Relaxed structures: Im-3m W(110) on Fm-3m Pd(110)

9 cells of W(110) on 6 of Pd(110), with [1-11] along [1-1-4]; the film is strained by +0.7% and +0.7% in the plane and −0.4% along its normal. The learned potential PET-MAD placed the film on the substrate, for up to three pairs of terminations. DFT then relaxed up to 6 Å on each side of the interface, with the rest of the substrate held and the rest of the film rigid, and the same atoms of each slab alone.

The interface (Pd54W54), relaxed in r2SCAN+rVV10:
108
Lattice="2.7557 7.7944 0 -8.2673 0 0 0 0 38.4" pbc="T T F"
Pd -8.26 0 7.228
Pd -5.504 0 7.228
Pd -2.748 0 7.228
Pd -5.504 3.897 7.228
Pd -2.748 3.897 7.228
Pd 0.008 3.897 7.228
Pd -6.882 1.949 8.497
Pd -4.127 1.949 8.497
Pd -1.371 1.949 8.497
Pd -4.127 5.847 8.497
Pd -1.371 5.847 8.497
Pd 1.385 5.847 8.497
Pd -8.261 0.002 9.91
Pd -5.505 0.002 9.91
Pd -2.749 0.002 9.91
Pd -5.505 3.899 9.91
Pd -2.749 3.899 9.91
Pd 0.006 3.899 9.91
Pd -6.888 1.95 11.282
Pd -4.133 1.95 11.282
Pd -1.377 1.95 11.282
Pd -4.133 5.847 11.282
Pd -1.377 5.847 11.282
Pd 1.379 5.847 11.282
Pd -5.511 0 12.63
Pd -2.756 0 12.63
Pd 0 0 12.63
Pd -5.511 3.897 12.63
Pd -2.756 3.897 12.63
Pd 0 3.897 12.63
Pd -6.89 1.944 13.977
Pd -1.375 1.947 14.029
Pd -4.132 1.956 14.008
Pd -4.134 5.847 14.037
Pd -1.376 5.843 14.009
Pd 1.378 5.84 14.035
Pd -5.502 3.931 15.404
Pd -2.758 3.936 15.404
Pd -0.019 3.903 15.393
Pd -5.527 7.743 15.422
Pd -2.747 7.774 15.38
Pd 0.02 7.772 15.379
Pd -6.887 1.922 16.605
Pd -4.115 1.987 16.704
Pd -1.402 1.919 16.78
Pd -1.375 5.891 16.753
Pd 1.368 5.743 16.856
Pd -4.135 5.888 16.881
Pd -3.082 0.038 18.09
Pd 0.269 3.652 18.131
Pd -2.384 3.983 18.136
Pd -5.771 0.202 18.163
Pd -5.215 3.817 18.196
Pd 2.421 7.746 18.19
W -1.276 2.174 20.121
W -4.347 1.349 20.173
W -6.512 3.022 20.243
W -0.407 4.816 20.241
W -5.577 5.662 20.223
W -2.49 6.481 20.215
W -7.369 0.462 20.274
W -3.483 3.912 20.298
W 0.613 7.372 20.288
W -0.662 0.03 22.445
W -5.856 0.883 22.425
W -2.809 1.749 22.397
W 0.229 2.622 22.409
W -4.975 3.477 22.446
W -1.899 4.34 22.428
W 1.169 5.209 22.418
W -4.042 6.084 22.416
W -0.982 6.957 22.42
W -7.404 0.453 24.649
W -4.342 1.317 24.64
W -1.287 2.186 24.637
W -6.495 3.05 24.647
W -3.431 3.915 24.649
W -0.369 4.782 24.642
W -5.573 5.649 24.641
W -2.506 6.514 24.64
W 0.555 7.382 24.647
W -0.672 0.019 26.866
W -5.877 0.885 26.866
W -2.815 1.751 26.866
W 0.247 2.618 26.866
W -4.958 3.484 26.866
W -1.896 4.35 26.866
W 1.165 5.216 26.866
W -4.04 6.082 26.866
W -0.978 6.948 26.866
W -7.404 0.451 29.083
W -4.342 1.317 29.083
W -1.28 2.183 29.083
W -6.486 3.049 29.083
W -3.424 3.916 29.083
W -0.362 4.782 29.083
W -5.567 5.648 29.083
W -2.505 6.514 29.083
W 0.557 7.38 29.083
W -0.662 0.017 31.221
W -5.867 0.883 31.221
W -2.805 1.749 31.221
W 0.257 2.615 31.221
W -4.949 3.481 31.221
W -1.887 4.347 31.221
W 1.175 5.213 31.221
W -4.03 6.079 31.221
W -0.968 6.945 31.221

The strained slab of Im-3m W(110) alone (W54), relaxed in r2SCAN+rVV10:
54
Lattice="2.7557 7.7944 0 -8.2673 0 0 0 0 24" pbc="T T F"
W -7.412 0.45 6.528
W -4.35 1.316 6.527
W -1.288 2.182 6.527
W -6.493 3.048 6.527
W -3.431 3.914 6.527
W -0.369 4.78 6.528
W -5.575 5.646 6.527
W -2.513 6.512 6.527
W 0.549 7.378 6.527
W -0.676 0.016 8.663
W -5.881 0.882 8.663
W -2.819 1.748 8.663
W 0.243 2.614 8.663
W -4.962 3.481 8.663
W -1.901 4.346 8.663
W 1.161 5.213 8.663
W -4.044 6.079 8.663
W -0.982 6.945 8.663
W -7.413 0.45 10.895
W -4.351 1.316 10.895
W -1.289 2.182 10.895
W -6.494 3.048 10.895
W -3.432 3.914 10.895
W -0.37 4.78 10.895
W -5.576 5.646 10.895
W -2.514 6.512 10.895
W 0.548 7.378 10.895
W -0.677 0.017 13.114
W -5.882 0.883 13.114
W -2.82 1.749 13.114
W 0.241 2.615 13.114
W -4.964 3.481 13.114
W -1.902 4.347 13.114
W 1.16 5.213 13.114
W -4.045 6.079 13.114
W -0.983 6.945 13.114
W -7.41 0.449 15.332
W -4.348 1.315 15.332
W -1.286 2.181 15.332
W -6.491 3.047 15.332
W -3.429 3.913 15.332
W -0.367 4.779 15.332
W -5.573 5.645 15.332
W -2.511 6.511 15.332
W 0.551 7.377 15.332
W -0.667 0.015 17.47
W -5.873 0.881 17.47
W -2.811 1.747 17.47
W 0.251 2.613 17.47
W -4.954 3.479 17.47
W -1.892 4.345 17.47
W 1.17 5.211 17.47
W -4.035 6.077 17.47
W -0.974 6.943 17.47
